Relaxed structures: Pnma YScO3(100) on P2/c GdTaO4(001)

2 cells of YScO3(100) on 3 of GdTaO4(001), with [001] along [010]; the film is strained by +0.8% and −2.2% in the plane and +0.6% along its normal. The learned potential PET-MAD placed the film on the substrate, for up to three pairs of terminations. DFT then relaxed up to 6 Å on each side of the interface, with the rest of the substrate held and the rest of the film rigid, and the same atoms of each slab alone.

The strained slab of Pnma YScO3(100) alone (84 O, 28 Sc and 28 Y atoms), relaxed in r2SCAN+rVV10:
140
Lattice="0 5.4617 0 -15.4229 0 0 0 0 32" pbc="T T F"
O -15.249 0.598 6.587
O -11.098 0.598 6.588
O -7.537 0.598 6.587
O -3.386 0.598 6.588
O -9.318 3.185 6.984
O -1.607 3.185 6.984
Y -13.173 5.404 7.249
Y -5.462 5.404 7.249
Sc -15.224 2.405 7.45
Sc -7.513 2.405 7.45
Sc -11.124 2.405 7.451
Sc -3.412 2.405 7.451
O -13.174 2.076 7.599
O -5.462 2.076 7.599
Y -9.318 5.232 7.623
Y -1.606 5.232 7.623
O -14.597 4.171 8.537
O -11.751 4.171 8.538
O -6.886 4.171 8.537
O -4.04 4.171 8.538
O -10.766 1.557 9.215
O -7.874 1.554 9.213
O -3.055 1.557 9.215
O -0.163 1.554 9.213
Y -13.173 2.708 9.866
Y -5.462 2.708 9.866
O -9.319 4.569 9.887
O -1.607 4.569 9.887
Sc -15.12 5.273 10.248
Sc -7.409 5.273 10.248
Sc -11.228 5.273 10.252
Sc -3.516 5.273 10.253
O -13.174 0.534 10.493
O -5.463 0.534 10.493
Y -9.319 2.48 10.656
Y -1.607 2.48 10.656
O -14.597 3.618 11.382
O -11.757 3.619 11.383
O -6.885 3.618 11.382
O -4.045 3.619 11.383
O -10.734 0.873 12.025
O -7.885 0.874 12.028
O -3.023 0.873 12.025
O -0.173 0.874 12.028
O -9.323 3.285 12.792
O -1.611 3.285 12.792
Y -13.183 5.219 12.755
Y -5.471 5.219 12.755
Sc -15.103 2.575 13.126
Sc -11.248 2.573 13.127
Sc -7.392 2.575 13.126
Sc -3.537 2.573 13.127
O -13.174 1.865 13.46
O -5.463 1.865 13.46
Y -9.311 5.389 13.493
Y -1.599 5.389 13.493
O -14.61 4.278 14.221
O -11.759 4.274 14.224
O -6.898 4.278 14.221
O -4.047 4.274 14.224
O -10.754 1.546 14.905
O -7.903 1.546 14.902
O -3.042 1.546 14.905
O -0.192 1.546 14.902
Y -13.167 2.662 15.633
Y -5.455 2.662 15.633
O -9.317 4.598 15.667
O -1.605 4.598 15.667
Sc -15.101 5.307 15.999
Sc -11.247 5.306 15.999
Sc -7.39 5.307 15.999
Sc -3.535 5.306 15.999
O -13.177 0.555 16.333
O -5.466 0.555 16.333
Y -9.328 2.489 16.37
Y -1.617 2.489 16.37
O -14.587 3.608 17.103
O -11.74 3.603 17.097
O -6.876 3.608 17.103
O -4.028 3.603 17.097
O -10.734 0.873 17.774
O -7.885 0.874 17.778
O -3.023 0.873 17.774
O -0.173 0.874 17.778
O -9.323 3.285 18.542
O -1.611 3.285 18.542
Y -13.183 5.219 18.504
Y -5.471 5.219 18.504
Sc -15.103 2.575 18.876
Sc -11.248 2.573 18.876
Sc -7.392 2.575 18.876
Sc -3.537 2.573 18.876
O -13.174 1.865 19.209
O -5.463 1.865 19.209
Y -9.311 5.389 19.243
Y -1.599 5.389 19.243
O -14.61 4.278 19.97
O -11.759 4.274 19.974
O -6.898 4.278 19.97
O -4.047 4.274 19.974
O -10.738 1.53 20.612
O -7.9 1.53 20.611
O -3.026 1.53 20.612
O -0.189 1.53 20.611
Y -13.175 2.669 21.352
Y -5.464 2.669 21.352
O -9.322 4.616 21.489
O -1.61 4.616 21.489
Sc -15.086 5.34 21.749
Sc -11.268 5.339 21.744
Sc -7.374 5.34 21.749
Sc -3.556 5.339 21.744
O -13.177 0.58 22.113
O -5.465 0.58 22.113
Y -9.321 2.439 22.127
Y -1.61 2.439 22.127
O -14.621 3.595 22.786
O -11.731 3.595 22.787
O -6.909 3.595 22.786
O -4.02 3.595 22.787
O -10.741 0.981 23.454
O -7.902 0.981 23.454
O -3.029 0.981 23.454
O -0.191 0.981 23.454
O -9.32 3.089 24.385
O -1.608 3.089 24.385
Y -13.175 5.387 24.384
Y -5.463 5.387 24.384
Sc -14.985 2.752 24.548
Sc -11.366 2.752 24.549
Sc -7.274 2.752 24.548
Sc -3.654 2.752 24.549
Y -9.321 5.215 24.741
Y -1.61 5.215 24.741
O -13.175 1.975 25.011
O -5.464 1.975 25.011
O -14.961 4.563 25.412
O -11.391 4.561 25.416
O -7.249 4.563 25.412
O -3.68 4.561 25.416
